Relaxed surfaces of NbHf4Te2 (I4/mmm)

Miller indices refer to the conventional cell with roughly a = 3.6 Å, c = 24.7 Å. A slab's termination, or an adsorbate's site, needn't be the most stable one. Unless it was free, the lattice is the bulk crystal's, which may come from another functional.

A (001) slab (4 Hf, 1 Nb and 2 Te atoms), relaxed in r2SCAN+rVV10:
7
Lattice="3.7003 0 0 0 3.7003 0 0 0 24.0168" pbc="T T F"
Te 0 0 7.487
Hf 1.85 1.85 8.835
Hf 0 0 10.566
Nb 1.85 1.85 12.008
Hf 0 0 13.451
Hf 1.85 1.85 15.182
Te 0 0 16.53
